Relaxed structures: amorphous Co63Fe20B17

A learned potential made each cell by melting and quenching, and DFT then relaxed it at 0 K.

A cell of the glass, with its volume free (17 B, 63 Co and 20 Fe atoms), relaxed in r2SCAN:
100
Lattice="10.0604 0 0 0 10.0604 0 0 0 10.0604" pbc="T T T"
Co 3.919 5.927 0.063
Co 1.26 9.35 0.083
Co 3.911 0.298 0.199
Co 5.699 7.597 0.205
Fe 8.899 9.582 0.165
Co 0.465 3.433 0.285
B 5.443 1.67 0.494
B 3.821 2.416 0.666
Fe 6.313 5.276 0.85
B 7.53 8.23 0.939
Co 6.354 9.987 1.032
B 8.627 3.018 1.225
Co 8.987 5.099 1.194
Co 1.394 5.453 1.167
Co 9.841 7.446 1.163
Fe 0.081 1.242 1.31
Co 6.49 3.05 1.603
Co 2.413 7.697 1.626
Co 4.179 4.11 1.904
B 0.378 9.301 1.887
Co 2.288 2.454 2.157
B 3.078 5.815 2.156
Co 4.825 6.715 2.226
Fe 4.419 9.077 2.211
Co 7.51 6.672 2.321
B 6.406 8.336 2.326
Co 4.569 1.458 2.407
Co 2.255 10.046 2.448
Fe 8.003 1.451 2.518
Co 8.476 9.152 2.525
Co 0.007 3.091 2.732
Co 8.048 4.092 3.096
B 1.698 6.469 3.093
Co 9.741 6.017 3.239
Co 1.898 4.468 3.376
Fe 5.902 4.909 3.509
Co 0.674 8.169 3.47
Fe 6.38 0.011 3.671
Fe 0.027 0.529 3.691
B 2.913 1.309 3.826
Co 6.205 2.504 3.921
Co 3.772 5.522 4.11
Fe 3.058 7.917 4.064
B 7.713 5.846 4.183
Fe 5.516 7.686 4.241
Co 3.894 2.992 4.251
Co 7.868 7.959 4.442
Fe 1.299 2.422 4.634
Co 4.307 0.037 4.673
Co 8.638 2.266 4.713
Fe 9.948 4.319 4.908
Co 1.877 9.864 4.924
Co 8.211 0.074 5.201
Co 1.451 6.392 5.177
Co 7.494 4.236 5.51
Co 9.071 6.347 5.559
Co 10.022 8.683 5.618
Co 2.537 4.242 5.833
Co 5.22 4.403 5.824
B 4.289 8.375 5.871
Co 6.498 6.413 5.974
Co 2.926 1.511 6.093
Fe 5.64 1.63 6.079
Co 3.81 6.398 6.166
Fe 6.255 9.209 6.204
Co 0.279 0.992 6.326
B 4.052 3.011 6.523
Co 2.377 8.265 6.63
Fe 8.993 2.892 6.938
Co 0.672 4.898 7.001
Co 7.993 7.885 7.107
Co 0.285 7.138 7.285
Co 4.154 9.81 7.342
Co 7.896 0.813 7.457
Fe 8.399 5.31 7.509
Co 1.544 2.81 7.675
Co 6.591 3.16 7.651
Fe 5.028 7.48 7.816
Fe 4.028 4.57 7.919
Co 1.949 0.275 7.981
Co 9.717 9.394 7.96
Co 2.404 6.226 8.171
Co 3.773 2.098 8.341
Co 6.206 5.561 8.43
B 1.492 8.248 8.446
B 9.922 3.849 8.491
Co 5.809 0.978 8.606
Fe 9.846 1.599 8.889
Co 7.122 9.035 8.855
B 5.093 9.204 9.148
B 9.94 7.797 9.23
Co 0.089 5.707 9.261
Co 3.329 8.215 9.347
Fe 8.03 3.951 9.446
Co 5.301 3.503 9.646
Co 8.006 6.792 9.638
Co 2.715 3.914 9.849
B 1.548 7.141 9.926
Co 1.997 1.582 9.979
Co 7.628 1.673 9.954

A cell of the glass, with its volume free (17 B, 63 Co and 20 Fe atoms), relaxed in r2SCAN:
100
Lattice="10.0713 0 0 0 10.0713 0 0 0 10.0713" pbc="T T T"
Co 3.592 9.012 0.063
Co 7.184 5.827 0.166
Co 4.474 1.079 0.273
Co 7.372 8.557 0.347
Co 5.743 3.219 0.383
Co 9.409 4.885 0.377
Co 5.176 7.228 0.538
Co 1.065 2.992 0.611
Co 1.217 8.77 0.787
Co 9.229 0.009 0.894
Fe 6.916 1.043 0.976
B 7.593 3.906 1.023
B 2.791 1.911 1.3
Co 9.021 2.561 1.251
Fe 9.049 7.218 1.438
Co 3.725 5.255 1.635
Co 1.143 5.524 1.825
B 6.791 7.245 1.802
Fe 6.029 4.963 2.031
Fe 5.397 9.201 1.983
Co 3.076 7.525 2.053
Fe 3.238 0.094 2.169
Co 1.043 1.124 2.308
B 0.947 7.452 2.329
Fe 4.746 2.146 2.418
Co 2.529 3.542 2.374
Co 8.509 4.751 2.641
B 1.826 8.915 2.755
Co 7.601 8.987 2.786
Co 6.93 2.854 2.851
Fe 8.616 1.123 2.98
Co 9.95 9.122 2.987
B 6.452 0.743 3.09
Co 5.2 6.799 3.105
Fe 0.293 3.349 3.312
Co 9.739 6.49 3.604
Co 7.48 6.734 3.696
Co 3.062 5.907 3.781
Co 4.524 4.074 3.93
Co 2.883 1.923 4.066
Co 4.837 0.325 4.232
Fe 3.777 8.281 4.17
Co 1.466 7.656 4.318
B 2.466 3.825 4.442
Co 2.132 9.893 4.425
Co 6.656 4.718 4.489
Co 0.116 0.977 4.656
Co 7.418 0.587 4.936
Co 8.478 2.841 4.916
Co 1.201 5.258 4.891
Fe 6.215 8.566 4.89
Fe 8.918 8.436 5.013
Co 5.727 2.417 5.222
Co 8.952 5.168 5.465
Co 0.892 3.041 5.638
B 3.282 4.981 5.585
Co 4.8 6.482 5.703
B 0.255 6.846 5.715
B 3.895 1.073 5.838
Co 3.389 2.996 6.132
Co 7.256 6.707 6.116
B 4.946 4.321 6.168
Co 1.946 1.057 6.334
Fe 2.444 6.889 6.279
Fe 0.866 8.922 6.398
Co 3.747 9.017 6.422
Co 7.048 4.069 6.62
Co 5.627 0.374 6.764
Co 9.469 0.792 6.815
B 5.684 8.145 6.895
Co 7.731 9.16 6.891
Fe 7.348 1.856 7.131
Co 9.273 3.248 7.161
Co 0.757 5.181 7.334
Co 9.299 7.32 7.342
Co 3.381 4.909 7.651
Fe 5.863 5.566 7.795
Co 5.149 2.993 7.914
B 1.126 0.421 8.026
Fe 1.657 2.799 8.001
Fe 3.544 0.921 8.116
Fe 8.468 5.306 8.173
B 2.068 6.464 8.213
Fe 4.172 7.333 8.198
Co 6.942 7.495 8.383
Co 2.046 8.567 8.417
Co 9.742 9.156 8.825
Co 7.68 0.323 8.875
B 10.046 3.85 8.903
Co 5.482 9.34 8.884
B 5.985 1.467 8.959
Fe 9.636 1.658 9.115
Co 7.684 3.159 9.163
B 8.618 7.175 9.407
Co 0.484 6.852 9.489
Co 1.777 4.812 9.55
Co 4.643 5.103 9.649
Co 3.387 3.059 9.725
Co 1.808 0.777 9.917
Co 2.803 6.787 10.044

A cell of the glass, with its volume free (17 B, 63 Co and 20 Fe atoms), relaxed in r2SCAN:
100
Lattice="10.0638 0 0 0 10.0638 0 0 0 10.0638" pbc="T T T"
Co 2.451 3.155 0.208
Co 2.568 6.049 0.187
Co 5.145 6.449 0.461
Fe 9.704 0.599 0.737
Co 5.808 0.665 0.682
Co 6.656 8.272 0.88
Co 2.015 0.866 0.956
Co 8.482 4.342 0.99
Co 4.204 4.358 1.166
B 9.229 6.296 1.174
B 3.826 9.974 1.221
B 0.985 2.445 1.583
Co 3.425 7.933 1.637
Co 8.861 8.36 1.586
Co 0.983 6.923 1.705
Co 4.087 1.94 1.768
Fe 0.783 4.557 1.801
Fe 6.474 2.721 1.895
B 5.966 4.911 1.912
Co 7.338 6.321 1.866
Co 1.016 9.171 2.071
Co 7.508 0.347 2.171
Co 9.08 2.483 2.223
Co 2.991 5.81 2.584
Co 5.306 9.09 2.609
Co 2.506 3.346 2.754
B 7.177 8.149 2.894
Co 9.223 5.687 3.142
Fe 5.305 6.653 3.087
B 2.143 7.794 3.132
Co 3.12 9.879 3.151
Co 1.377 1.372 3.288
Co 7.328 4.33 3.315
Co 9.435 0.22 3.356
Co 4.732 4.155 3.441
Co 5.59 1.159 3.513
Co 9.325 8.107 3.928
Co 0.132 3.657 4.042
Co 1.086 6.424 4.155
Co 8.079 1.919 4.353
Co 7.388 6.769 4.377
Co 3.516 7.331 4.524
Co 7.104 9.379 4.496
Fe 3.655 2.086 4.569
Co 2.517 4.685 4.675
Fe 1.413 9 4.662
B 0.079 1.67 4.755
B 1.604 2.685 4.863
Fe 6.188 3.1 5.003
B 9.244 6.279 5.08
Co 4.315 9.621 5.099
B 4.263 3.998 5.427
Co 8.358 4.365 5.417
Fe 5.833 5.409 5.457
B 8.232 8.1 5.745
Fe 9.276 0.022 5.841
Co 5.899 0.994 5.915
B 2.053 6.486 5.897
Fe 1.722 0.831 6.004
Fe 5.647 7.746 6.024
Co 0.484 5.144 6.328
Co 0.271 7.558 6.25
Fe 10.06 2.733 6.577
Fe 2.626 3.32 6.554
Co 3.746 5.709 6.585
Fe 2.85 8.355 6.647
Co 7.712 2.216 6.891
B 7.023 4.226 6.899
Fe 7.976 6.283 6.852
Co 3.848 1.356 6.977
Co 7.214 9.582 7.016
Co 5.122 3.434 7.173
Co 4.736 9.388 7.634
Co 8.827 8.28 7.847
Co 0.836 9.4 7.753
B 2.711 10.061 7.883
Co 5.983 5.661 8.003
B 9.668 6.228 8.039
Fe 1.7 6.745 8.106
Co 9.23 0.961 8.229
Co 8.686 4.249 8.247
Fe 1.461 4.205 8.339
Co 6.127 1.116 8.391
Co 1.559 1.672 8.405
B 3.388 2.778 8.447
B 6.777 3.278 8.416
Fe 4.116 7.152 8.425
Co 6.465 7.94 8.547
Co 3.837 4.764 8.786
Co 3.72 0.903 9.395
Co 8.037 6.495 9.554
Co 7.836 9.705 9.602
Co 5.073 2.794 9.676
Fe 0.062 7.896 9.739
Fe 2.318 8.826 9.672
Co 0.001 2.842 9.848
Co 0.224 5.452 9.784
Co 7.744 2.189 9.922
Co 4.751 8.835 9.912
Co 6.489 4.543 10.025

A cell of the glass, with its volume free (17 B, 63 Co and 20 Fe atoms), relaxed in r2SCAN:
100
Lattice="10.0438 0 0 0 10.0438 0 0 0 10.0438" pbc="T T T"
Co 1.743 1.284 0.343
Co 6 7.773 0.319
Co 5.699 0.334 0.476
Fe 6.965 4.325 0.749
B 3.956 3.927 0.775
Co 2.117 7.207 0.791
Co 9.861 7.952 0.908
Fe 9.624 2.97 1.041
Fe 7.991 6.577 1.035
Co 3.725 9.247 1.016
Co 1.931 3.62 1.14
Co 0.374 5.453 1.135
B 4.243 7.126 1.089
Fe 3.844 1.817 1.446
Co 7.718 9.125 1.364
Co 9.593 0.54 1.519
Co 7.428 2.097 1.638
Co 3.305 5.454 1.824
Co 1.519 9.3 1.951
Fe 5.66 5.975 2.432
Co 5.434 3.54 2.482
Co 5.648 8.547 2.521
Co 1.38 1.889 2.571
B 9.465 6.54 2.57
Co 5.765 0.79 2.677
Fe 8.343 4.641 2.728
Co 3.486 7.773 2.932
Co 3.262 0.206 3.158
Co 1.326 6.882 3.208
Co 9.657 8.541 3.193
Co 9.235 2.442 3.289
Fe 3.149 3.414 3.348
Fe 0.853 4.472 3.298
Co 7.557 7.357 3.259
Fe 7.918 0.229 3.449
B 1.857 8.825 3.888
Co 0.419 0.42 4.132
Co 6.949 2.696 4.104
Co 3.289 5.684 4.071
B 2.545 1.665 4.259
Fe 4.711 1.711 4.375
Co 7.034 5.114 4.626
Co 9.254 6.369 4.58
B 6.653 8.702 4.603
Fe 5.285 6.907 4.725
Co 4.717 9.235 4.706
Co 4.95 4.171 5.114
Fe 0.988 2.684 5.154
B 2.525 4.243 5.238
Co 2.851 7.665 5.249
Co 9.052 4.081 5.252
B 7.41 7.089 5.276
Fe 8.685 1.566 5.39
Co 8.563 9 5.381
Co 2.319 0.14 5.497
Co 1.205 5.741 5.568
Fe 0.695 8.283 5.602
Co 6.527 0.627 5.665
Co 3.244 2.521 5.959
B 0.216 0.458 6.325
B 5.216 2.344 6.343
Co 3.557 5.656 6.422
Co 7.027 3.274 6.491
Co 4.435 0.372 6.72
Co 6.73 8.313 6.689
Co 6.195 5.795 6.837
Fe 8.866 6.888 6.898
Fe 4.441 7.864 6.902
Co 9.653 2.583 7.208
Co 1.935 4.004 7.238
Co 8.188 0.383 7.436
B 0.39 5.278 7.398
Co 2.582 9.105 7.487
Co 8.582 4.656 7.629
Fe 1.741 6.947 7.601
Fe 1.844 1.413 7.664
Co 4.695 3.955 7.691
B 4.055 2.063 7.776
Co 10.037 8.978 7.754
Co 6.107 1.656 8.067
B 4.466 6.072 8.1
B 5.879 7.257 8.392
B 6.482 4.085 8.504
Co 5.858 9.388 8.466
Co 7.977 8.257 8.928
Co 7.321 5.948 8.989
Co 3.791 0.56 9.105
Co 9.944 1.244 9.055
Co 0.5 3.873 9.098
Co 9.935 6.469 9.064
Co 2.983 2.931 9.222
Co 8.043 2.945 9.183
Co 3.836 7.699 9.174
Fe 2.604 5.323 9.333
Fe 1.566 9.129 9.545
Co 7.733 0.703 9.698
B 9.366 9.485 9.733
Co 5.413 2.82 9.936
B 8.896 4.813 9.901
Co 5.006 5.445 9.908
